Relaxed point defects in Rb3As2Br9 (P-3m1)

Each is one defect in a periodic cell, named by the atoms that it adds and removes. Nearby atoms may have rearranged, and its site needn't be the most stable one. Unless it was free, the lattice is the bulk crystal's, which may come from another functional.

S in place of one Br atom (As8Br35Rb12S, charge -1), loosely relaxed in r2SCAN+rVV10:
56
Lattice="-7.509 0 9.2321 -7.509 0 -9.2321 0 -13.006 0" pbc="T T T"
As -7.758 -8.526 -7.229
Rb -7.534 -4.477 -6.249
Br -7.502 -10.843 -6.144
S -9.288 -7.64 -6.094
Br -5.619 -7.582 -6.123
Br -9.434 -1.131 -6.138
Br -5.597 -1.15 -6.124
Br -9.401 -11.938 -3.101
Br -5.595 -11.928 -3.109
Br -11.253 -8.73 -3.109
Rb -7.545 -8.734 -3.105
Br -3.774 -8.736 -3.102
Br -9.335 -5.406 -3.09
Br -5.676 -5.388 -3.084
Br -7.512 -2.244 -3.103
Rb -3.737 -2.15 -2.986
Rb -11.265 -2.121 -2.987
As -7.504 -4.345 -1.755
As -11.313 -10.814 -1.72
As -3.736 -10.831 -1.749
Rb -7.523 -12.971 -0.077
Br -13.128 -9.766 -0.149
Br -1.878 -9.772 -0.113
Br -11.286 -12.997 0.028
Br -5.636 -9.759 -0.006
Br -9.389 -9.746 0.018
Rb -11.304 -6.549 0.019
Br -7.508 -6.509 0.007
Br -13.143 -3.252 -0.003
Br -5.634 -3.251 -0.006
Br -1.871 -3.266 0.002
Br -9.391 -3.245 -0.003
Br -3.742 -0.003 0.018
Rb -3.671 -6.563 0.096
As -7.5 -8.672 1.747
As -11.275 -2.165 1.755
As -3.747 -2.167 1.754
Rb -11.363 -10.792 2.972
Rb -3.632 -10.769 3.021
Rb -7.511 -4.313 2.999
Br -7.492 -10.785 3.091
Br -9.319 -7.617 3.111
Br -5.657 -7.612 3.087
Br -11.252 -4.282 3.095
Br -3.745 -4.293 3.094
Br -9.448 -1.095 3.086
Br -5.575 -1.116 3.092
Br -9.446 -11.891 6.106
Br -5.573 -11.905 6.119
Br -9.339 -5.385 6.123
Br -5.672 -5.353 6.099
Br -7.523 -2.172 6.12
Rb -7.497 -8.683 6.222
As -7.505 -4.349 7.482
Br -7.477 -6.485 9.099
Rb -7.504 -12.959 9.226

S in place of one Br atom (As8Br35Rb12S, charge +1), relaxed in r2SCAN+rVV10:
56
Lattice="-7.509 0 9.2321 -7.509 0 -9.2321 0 -13.006 0" pbc="T T T"
As -7.435 -8.46 -7.643
Br -5.567 -7.579 -6.252
Br -9.429 -1.015 -6.219
Rb -7.407 -4.054 -6.079
Br -5.566 -1.046 -6.079
S -9.001 -8.392 -5.954
Br -8.221 -10.426 -5.537
Br -10.989 -8.923 -3.352
Br -5.594 -11.793 -3.168
Br -9.294 -5.406 -3.167
Br -3.696 -8.699 -3.118
Br -5.661 -5.37 -3.113
Br -7.456 -2.201 -3.086
Rb -11.25 -2.231 -2.992
Rb -3.778 -2.134 -3.022
Br -9.416 -12.251 -2.865
Rb -7.373 -8.549 -2.763
As -11.228 -10.867 -1.8
As -3.727 -10.823 -1.797
As -7.504 -4.309 -1.783
Br -13.049 -9.363 -0.421
Rb -3.987 -6.48 -0.096
Br -9.41 -3.157 -0.064
Br -1.883 -3.193 -0.116
Br -3.833 -0.013 -0.067
Br -9.353 -9.76 -0.02
Br -1.788 -9.824 -0.048
Br -5.581 -9.719 -0.014
Br -7.546 -6.458 0.033
Rb -11.114 -6.436 0.011
Br -5.64 -3.263 -0.004
Rb -7.511 -0.004 0.019
Br -11.503 -12.88 0.131
Br -13.16 -3.307 0.056
Br -0.553 -6.335 0.637
As -7.495 -8.66 1.727
As -3.736 -2.172 1.71
As -11.27 -2.103 1.757
Rb -4.027 -10.98 2.877
Rb -7.509 -4.348 2.927
Rb -11.15 -10.793 2.99
Br -7.523 -10.796 3.051
Br -9.308 -7.608 3.079
Br -5.638 -7.611 3.074
Br -3.648 -4.289 3.059
Br -11.2 -4.217 3.12
Br -5.583 -1.188 3.083
Br -9.403 -1.064 3.052
Rb -7.505 -8.783 6.048
Br -5.544 -11.953 6.095
Br -9.435 -11.93 6.09
Br -7.422 -2.393 6.067
Br -9.283 -5.498 6.162
Br -5.639 -5.592 6.272
As -7.473 -4.38 7.433
Rb -7.556 -0.046 9.087

S in place of one Br atom (As8Br35Rb12S, atomic moments summing to 0.8 μB), loosely relaxed in r2SCAN+rVV10:
56
Lattice="-7.509 0 9.2321 -7.509 0 -9.2321 0 -13.006 0" pbc="T T T"
As -7.756 -8.532 -7.227
Rb -7.535 -4.422 -6.254
Br -7.494 -10.785 -6.157
Br -5.662 -7.639 -6.158
S -9.297 -7.64 -6.119
Br -9.454 -1.131 -6.138
Br -5.587 -1.132 -6.136
Br -9.395 -11.92 -3.11
Br -5.573 -11.896 -3.094
Br -11.22 -8.744 -3.142
Br -3.764 -8.744 -3.108
Br -9.305 -5.433 -3.128
Br -5.666 -5.401 -3.105
Br -7.514 -2.262 -3.12
Rb -7.529 -8.714 -3.028
Rb -3.745 -2.169 -2.988
Rb -11.259 -2.135 -2.995
As -7.496 -4.355 -1.774
As -11.3 -10.813 -1.733
As -3.725 -10.829 -1.743
Rb -7.523 -12.992 -0.059
Br -13.116 -9.766 -0.144
Br -1.846 -9.772 -0.087
Br -11.281 -12.997 -0.008
Br -9.381 -9.755 0.001
Br -5.62 -9.762 -0.006
Rb -11.262 -6.527 -0.033
Br -7.498 -6.508 0.004
Br -13.143 -3.26 -0.006
Br -9.394 -3.255 -0.03
Br -5.638 -3.252 -0.027
Br -1.868 -3.279 0.005
Br -3.73 -0.001 -0.01
Rb -3.706 -6.532 0.055
As -7.5 -8.669 1.74
As -11.273 -2.167 1.743
As -3.758 -2.167 1.749
Rb -11.284 -10.833 2.957
Rb -3.689 -10.797 3.002
Rb -7.511 -4.319 2.979
Br -7.493 -10.775 3.088
Br -9.325 -7.62 3.094
Br -5.673 -7.617 3.088
Br -11.248 -4.267 3.088
Br -3.76 -4.277 3.088
Br -9.448 -1.105 3.077
Br -5.582 -1.118 3.087
Br -9.45 -11.89 6.105
Br -5.555 -11.891 6.104
Br -9.324 -5.401 6.132
Br -5.673 -5.362 6.106
Br -7.532 -2.227 6.14
Rb -7.485 -8.676 6.207
As -7.501 -4.37 7.491
Rb -7.499 -13.003 9.198
Br -7.466 -6.52 9.152
